Relaxed surfaces of CaAu2Ga8 (I4/mmm)

Miller indices refer to the conventional cell with roughly a = 4.3 Å, c = 23.1 Å. A slab's termination, or an adsorbate's site, needn't be the most stable one. Unless it was free, the lattice is the bulk crystal's, which may come from another functional.

A (103) slab (12 Au, 6 Ca and 48 Ga atoms), relaxed in PBEsol:
66
Lattice="4.2984 0 0 0 26.1226 0 0 0 26.2345" pbc="T T F"
Ga 2.149 9.621 8.032
Ca 0 0.069 8.067
Ga 0 22.846 8.223
Ga 0 5.905 8.395
Ga 0 10.871 8.543
Ga 2.149 2.273 8.643
Ga 2.149 19.225 8.653
Ga 0 15.556 8.811
Ga 2.149 24.059 8.811
Au 2.149 7.211 8.971
Au 0 20.519 9.255
Au 0 3.493 9.363
Au 2.149 16.788 9.547
Ga 0 8.578 9.747
Ga 0 13.087 9.683
Ga 2.149 4.823 10.147
Ga 2.149 21.828 10.115
Ga 2.149 0.016 10.193
Ga 0 18.104 10.352
Ga 2.149 14.337 10.526
Ga 0 1.313 10.848
Ca 2.149 11.036 11.16
Ca 0 24.061 11.522
Ga 2.149 7.477 11.575
Ga 0 20.642 11.888
Ga 0 3.833 12.033
Ga 2.149 16.969 12.18
Ga 0 8.799 12.31
Ga 0 13.293 12.349
Ga 2.149 21.882 12.702
Ga 2.149 0.216 12.768
Au 2.149 5.124 12.789
Au 0 18.257 13.008
Au 2.149 14.561 13.227
Au 0 1.572 13.446
Ga 0 6.48 13.467
Ga 0 10.937 13.532
Ga 2.149 19.525 13.885
Ga 2.149 24.02 13.925
Ga 0 15.85 14.055
Ga 2.149 2.863 14.202
Ga 2.149 12.177 14.347
Ca 2.149 8.758 14.713
Ga 0 25.341 14.66
Ca 0 21.783 15.075
Ga 2.149 5.383 15.387
Ga 0 18.482 15.709
Ga 2.149 14.714 15.882
Ga 0 6.68 16.042
Ga 0 1.873 16.087
Ga 0 10.99 16.119
Ga 2.149 24.24 16.488
Ga 2.149 19.731 16.552
Au 0 16.03 16.687
Au 2.149 3.203 16.872
Au 2.149 12.299 16.98
Au 0 25.607 17.264
Ga 0 8.759 17.424
Ga 2.149 17.263 17.423
Ga 0 4.423 17.591
Ga 0 13.593 17.582
Ga 2.149 21.947 17.692
Ga 2.149 0.791 17.84
Ga 2.149 9.972 18.011
Ca 2.149 6.627 18.167
Ga 0 23.197 18.202

A (103) slab (6 Au, 3 Ca and 24 Ga atoms), relaxed in PBEsol with the first 11 atoms held:
33
Lattice="4.2984 0 0 -2.1492 13.0613 0 0 0 25.6847" pbc="T T F"
Ga 2.149 3.311 11.248
Ga 2.149 12.696 11.633
Ga 0 4.575 11.966
Ga 0 9.02 12.018
Au 2.149 0.931 12.369
Au 2.149 10.339 12.766
Ga 0 2.25 13.117
Ga 0 6.695 13.169
Ga 0 11.635 13.502
Ga 2.149 7.959 13.887
Ca 2.149 4.574 14.437
Ga 2.166 5.461 7.577
Ga 0.008 1.829 7.963
Ga 0.017 6.683 8.116
Ga 0.001 11.26 8.331
Au 2.158 3.112 8.606
Au 2.149 12.501 8.983
Ga 0.008 8.832 9.341
Ga 0.007 4.443 9.399
Ga 2.149 0.759 9.756
Ga 2.157 10.093 10.086
Ca 2.154 6.772 10.764
Ga 2.142 1.134 14.969
Ga 2.147 10.591 15.449
Ga -0.007 2.447 15.678
Ga 0 6.75 15.772
Au -0.002 11.91 16.21
Au 2.147 8.109 16.523
Ga -0.003 0.071 17.045
Ga -0.003 9.429 17.015
Ga -0.01 4.509 17.121
Ga 2.139 5.781 17.627
Ca 2.143 2.31 17.772

A (105) slab (8 Au, 4 Ca and 32 Ga atoms), relaxed in PBEsol:
44
Lattice="4.2984 0 0 -2.1492 15.6366 0 0 0 26.9591" pbc="T T F"
Ga 2.148 1.741 7.798
Ga 0 14.713 7.824
Ga 0.001 5.504 8.133
Ga 2.154 9.185 8.472
Au -0.001 2.923 8.622
Ga -0.001 0.276 8.931
Ca 2.15 12.648 8.875
Au 2.15 6.675 8.98
Ga 0.005 10.301 9.275
Ga 2.148 4.088 9.597
Ga 0.002 7.835 10.064
Ga -0.001 14.679 10.526
Ga 0.001 12.047 11.075
Ga 0 2.67 11.211
Ga 2.151 6.331 11.578
Au -0.001 0.07 11.694
Ca 2.149 9.752 11.981
Ga 2.15 13.129 12.112
Au 2.148 3.778 12.262
Ga 0.002 7.376 12.625
Ga 2.148 1.172 12.653
Ga -0.001 4.859 13.295
Ga 0.001 11.644 13.664
Ga -0.002 9.127 14.334
Ga 2.15 15.331 14.306
Au 2.15 12.725 14.697
Ga 2.148 3.375 14.847
Ca 2.149 6.751 14.978
Au 2.15 0.796 15.265
Ga 2.147 10.172 15.381
Ga 0 13.834 15.748
Ga -0.001 4.456 15.884
Ga 0.001 1.824 16.434
Ga -0.002 8.668 16.895
Ga 2.15 12.415 17.362
Ga -0.005 6.202 17.684
Ga 2.15 0.591 18.028
Au 2.148 9.828 17.979
Ca 2.148 3.855 18.084
Au 0.001 13.581 18.338
Ga 2.145 7.318 18.487
Ga -0.001 10.999 18.827
Ga 0 1.79 19.135
Ga 2.15 14.762 19.161

A (101) slab (6 Au, 3 Ca and 24 Ga atoms), relaxed in PBEsol with the first 11 atoms held:
33
Lattice="4.2984 0 0 -2.1492 11.5605 0 0 0 27.1314" pbc="T T F"
Ga 0 4.382 11.733
Au 2.149 5.846 12.011
Ga 0 7.336 12.292
Ca 2.149 9.962 12.789
Ga 2.149 1.028 13.286
Au 0 2.518 13.568
Ga 2.149 3.982 13.845
Ga 2.149 6.937 14.404
Ga 0 8.365 14.674
Ga 0 10.761 15.128
Ga 0 0.628 15.398
Ga -0.003 5.43 7.793
Au 2.147 6.861 7.895
Ga -0.001 8.389 7.886
Ca 2.149 10.733 8.742
Ga 2.149 1.798 8.828
Au -0.001 3.273 9.259
Ga 2.148 4.732 9.573
Ga 2.15 7.794 10.25
Ga 0.001 9.193 10.479
Ga 2.15 0.054 10.903
Ga 0 1.486 11.121
Ga -0.002 3.551 16.036
Au 2.148 5.058 16.201
Ga -0.001 6.511 16.569
Ca 2.15 8.968 16.916
Ga 2.147 0.164 17.574
Au -0.001 1.716 17.879
Ga 2.149 3.214 18.228
Ga 2.149 5.857 18.808
Ga 0.002 7.277 19.035
Ga 0 9.781 19.367
Ga 2.149 11.182 19.453

A (114) slab (8 Au, 4 Ca and 32 Ga atoms), relaxed in PBEsol:
44
Lattice="6.0788 0 0 3.0394 12.8833 0 0 0 25.7392" pbc="T T F"
Ga 6.539 3.029 8.2
Ga 3.182 7.135 8.396
Au 6.091 0.511 8.552
Ga 4.754 11.49 8.574
Ga 7.46 11.474 8.576
Ga 4.765 5.193 8.753
Ga 1.361 5.485 8.857
Ca 6.116 8.464 8.96
Ga 3.077 9.522 9.062
Au 2.925 3.532 9.589
Ga 4.443 1.503 10.226
Ga 1.622 1.391 10.345
Au 6.114 12.196 10.888
Ga 6.013 6.071 10.974
Ga 4.492 10.185 11.26
Ga 7.707 10.174 11.257
Ga 4.517 4.082 11.615
Ga 1.47 4.127 11.674
Ca 3.034 7.133 11.652
Ga 6.079 8.275 12.067
Au 6.058 2.067 12.304
Ga 4.523 12.861 12.875
Ga 7.634 12.881 12.865
Au 3.06 10.793 13.436
Ga 3.039 4.585 13.673
Ca 6.084 5.727 14.087
Ga 7.648 8.733 14.065
Ga 4.601 8.778 14.125
Ga 1.411 2.686 14.482
Ga 4.626 2.675 14.479
Ga 3.105 6.788 14.765
Au 3.004 0.664 14.851
Ga 7.496 11.468 15.394
Ga 4.676 11.357 15.513
Au 6.193 9.328 16.151
Ga 6.042 3.337 16.677
Ca 3.003 4.396 16.779
Ga 7.757 7.374 16.882
Ga 4.353 7.666 16.986
Ga 1.658 1.386 17.164
Ga 4.364 1.37 17.165
Au 3.027 12.348 17.187
Ga 5.936 5.724 17.343
Ga 2.579 9.83 17.539

A (102) slab (12 Au, 6 Ca and 48 Ga atoms), relaxed in PBEsol with the first 24 atoms held:
66
Lattice="4.2984 0 0 0 24.2902 0 0 0 28.0264" pbc="T T F"
Ga 0 11.764 11.962
Au 2.149 5.945 12.058
Ga 2.149 0.978 12.476
Ga 2.149 13.123 12.476
Ga 0 7.363 12.594
Ga 0 19.509 12.594
Au 0 2.397 13.013
Ga 2.149 20.868 13.109
Ga 2.149 3.791 13.54
Ca 2.149 9.863 13.54
Ga 2.149 15.936 13.54
Ga 2.149 23.148 13.972
Au 0 17.33 14.068
Ga 0 0.218 14.486
Ga 0 12.363 14.486
Ga 2.149 6.603 14.604
Ga 2.149 18.748 14.604
Au 2.149 13.781 15.023
Ga 0 7.962 15.119
Ga 0 3.03 15.55
Ga 0 15.175 15.55
Ca 0 21.248 15.55
Ga 0 10.243 15.982
Au 2.149 4.424 16.078
Ca 0 0.202 7.894
Ga 0 6.238 7.852
Ga 2.149 2.499 8.239
Au 2.149 7.631 8.183
Ga 0 9.151 8.42
Ga 0 21.087 8.604
Au 0 3.838 8.872
Ga 2.149 22.414 8.891
Ga 2.149 5.236 9.457
Ca 2.149 11.312 9.692
Ga 2.149 17.537 9.721
Ga 2.149 0.372 9.992
Au 0 18.933 10.029
Ga 0 13.852 10.24
Ga 0 1.794 10.476
Ga 2.149 20.398 10.551
Ga 2.149 8.153 10.661
Au 2.149 15.216 10.931
Ga 0 9.471 11.116
Ga 0 4.55 11.476
Ga 0 16.638 11.464
Ca 0 22.811 11.606
Ga 2.149 11.59 16.545
Ga 2.149 23.782 16.512
Ga 0 5.799 16.672
Ga 0 17.957 16.715
Au 0 0.934 17.098
Ga 2.149 19.337 17.215
Ca 2.149 8.148 17.455
Ga 2.149 14.254 17.626
Ga 2.149 2.294 17.727
Au 0 15.698 18.136
Ga 2.149 21.691 18.079
Ga 0 22.993 18.418
Ga 0 10.578 18.549
Ga 2.149 17.058 18.612
Ga 2.149 4.772 18.777
Au 2.149 12.048 19.124
Ga 0 6.096 19.243
Ga 0 13.446 19.487
Ga 0 8.459 20.063
Ga 2.149 9.819 20.427

A (116) slab (10 Au, 5 Ca and 40 Ga atoms), relaxed in PBEsol:
55
Lattice="6.0788 0 0 0 14.566 0 0 0 26.0273" pbc="T T F"
Ga 1.693 5.568 7.643
Ga 4.386 5.568 7.643
Ga 0 7.489 7.657
Au 0 3.596 8.019
Ga 1.61 1.499 8.204
Ga 4.468 1.499 8.204
Ca 3.039 8.712 8.358
Ga 1.654 11.957 8.506
Ga 4.425 11.957 8.506
Ga 0 9.854 8.59
Au 0 13.982 8.598
Ga 3.039 5.966 9.938
Ga 1.508 3.897 10.124
Ga 4.571 3.897 10.124
Au 3.039 1.815 10.496
Ga 1.517 14.257 10.694
Ga 4.562 14.257 10.694
Ca 0 6.942 10.769
Ga 1.44 10.037 10.894
Ga 4.639 10.037 10.894
Au 3.039 12.117 10.884
Ga 3.039 7.966 11.365
Ga 0 4.089 12.24
Ga 1.503 1.986 12.584
Ga 4.576 1.986 12.584
Au 0 14.436 12.893
Ca 3.039 5.053 13.014
Ga 1.536 12.336 13.014
Ga 4.543 12.336 13.014
Au 0 10.236 13.134
Ga 1.503 8.119 13.443
Ga 4.576 8.119 13.443
Ga 0 6.016 13.787
Ga 3.039 2.139 14.663
Ga 1.44 0.069 15.133
Ga 4.639 0.069 15.133
Au 3.039 12.554 15.144
Ca 0 3.164 15.258
Ga 1.517 10.414 15.333
Ga 4.562 10.414 15.333
Au 3.039 8.29 15.531
Ga 1.508 6.208 15.903
Ga 4.571 6.208 15.903
Ga 3.039 4.14 16.089
Ga 0 0.252 17.437
Au 0 10.689 17.429
Ga 1.654 12.715 17.522
Ga 4.425 12.715 17.522
Ca 3.039 1.393 17.669
Ga 1.61 8.607 17.824
Ga 4.468 8.607 17.824
Au 0 6.51 18.008
Ga 0 2.617 18.37
Ga 1.693 4.538 18.384
Ga 4.386 4.538 18.384
